Relaxed surfaces of TiTaC2 (R-3m)

Miller indices refer to the conventional cell with roughly a = 3.1 Å, c = 15.2 Å. A slab's termination, or an adsorbate's site, needn't be the most stable one. Unless it was free, the lattice is the bulk crystal's, which may come from another functional.

A (10-14) slab with O added as an adsorbate (C16OTa8Ti8), relaxed in RPBE with the first 16 atoms held:
33
Lattice="-6.2745 0 0 -3.1372 -6.2609 0 0 0 21.5669" pbc="T T F"
C -6.274 -3.131 6.168
C -3.137 -3.131 6.168
C -6.274 -0.007 6.174
C -3.137 -0.007 6.174
Ta -7.843 -4.713 6.324
Ta -4.706 -4.713 6.324
Ti -4.706 -1.559 6.321
Ti -1.569 -1.559 6.321
C -7.843 -4.714 8.396
C -4.706 -4.714 8.396
C -4.706 -1.541 8.39
C -1.569 -1.541 8.39
Ta -6.274 -3.112 8.46
Ta -3.137 -3.112 8.46
Ti -6.274 -0.015 8.471
Ti -3.137 -0.015 8.471
C -6.271 -6.236 10.648
C -3.141 -6.236 10.648
Ti -7.843 -4.664 10.602
Ti -4.706 -4.676 10.586
Ta -4.706 -1.576 10.604
Ta -1.569 -1.588 10.594
C -6.27 -3.139 10.677
C -3.141 -3.139 10.677
Ta -6.299 -6.196 12.713
Ta -3.112 -6.196 12.713
C -7.843 -4.751 12.821
Ti -6.245 -3.128 12.787
Ti -3.166 -3.128 12.787
C -4.705 -4.634 12.867
C -4.706 -1.55 12.914
C -1.568 -1.462 13.145
O -1.568 -2.487 14.051

A (10-14) slab with O added as an adsorbate (C16OTa8Ti8), relaxed in RPBE with the first 16 atoms held:
33
Lattice="-6.2745 0 0 -3.1372 -6.2609 0 0 0 21.5669" pbc="T T F"
C -6.274 -3.131 6.168
C -3.137 -3.131 6.168
C -6.274 -0.007 6.174
C -3.137 -0.007 6.174
Ta -7.843 -4.713 6.324
Ta -4.706 -4.713 6.324
Ti -4.706 -1.559 6.321
Ti -1.569 -1.559 6.321
C -7.843 -4.714 8.396
C -4.706 -4.714 8.396
C -4.706 -1.541 8.39
C -1.569 -1.541 8.39
Ta -6.274 -3.112 8.46
Ta -3.137 -3.112 8.46
Ti -6.274 -0.015 8.471
Ti -3.137 -0.015 8.471
Ti -7.843 -4.683 10.579
Ti -4.706 -4.688 10.591
Ta -4.706 -1.567 10.601
Ta -1.569 -1.554 10.635
C -6.28 -6.242 10.664
C -3.132 -6.242 10.664
C -6.274 -3.147 10.66
C -3.137 -3.147 10.66
Ti -6.228 -3.19 12.705
Ti -3.184 -3.19 12.705
Ta -9.383 -6.238 12.772
Ta -6.303 -6.238 12.772
C -4.706 -4.658 12.837
C -7.843 -4.742 12.877
C -4.706 -1.584 12.919
C -1.569 -1.677 12.973
O -1.569 -0.813 14.089

A (10-14) slab with O added as an adsorbate (C16OTa8Ti8), relaxed in RPBE with the first 16 atoms held:
33
Lattice="-6.2745 0 0 -3.1372 -6.2609 0 0 0 21.5669" pbc="T T F"
C -6.274 -3.131 6.168
C -3.137 -3.131 6.168
C -6.274 -0.007 6.174
C -3.137 -0.007 6.174
Ta -7.843 -4.713 6.324
Ta -4.706 -4.713 6.324
Ti -4.706 -1.559 6.321
Ti -1.569 -1.559 6.321
C -7.843 -4.714 8.396
C -4.706 -4.714 8.396
C -4.706 -1.541 8.39
C -1.569 -1.541 8.39
Ta -6.274 -3.112 8.46
Ta -3.137 -3.112 8.46
Ti -6.274 -0.015 8.471
Ti -3.137 -0.015 8.471
C -6.274 -6.249 10.603
Ti -7.823 -4.708 10.622
Ti -4.726 -4.708 10.622
Ta -4.681 -1.54 10.64
Ta -1.594 -1.54 10.64
C -3.137 -6.235 10.668
C -6.274 -3.147 10.667
C -3.137 -3.14 10.669
Ta -3.137 -6.239 12.761
Ti -3.137 -3.155 12.762
Ti -6.274 -3.127 12.762
C -7.863 -4.673 12.891
C -4.686 -4.673 12.891
C -4.728 -1.583 12.893
C -1.547 -1.583 12.893
Ta -6.274 -6.252 13.343
O -6.274 -6.243 15.091
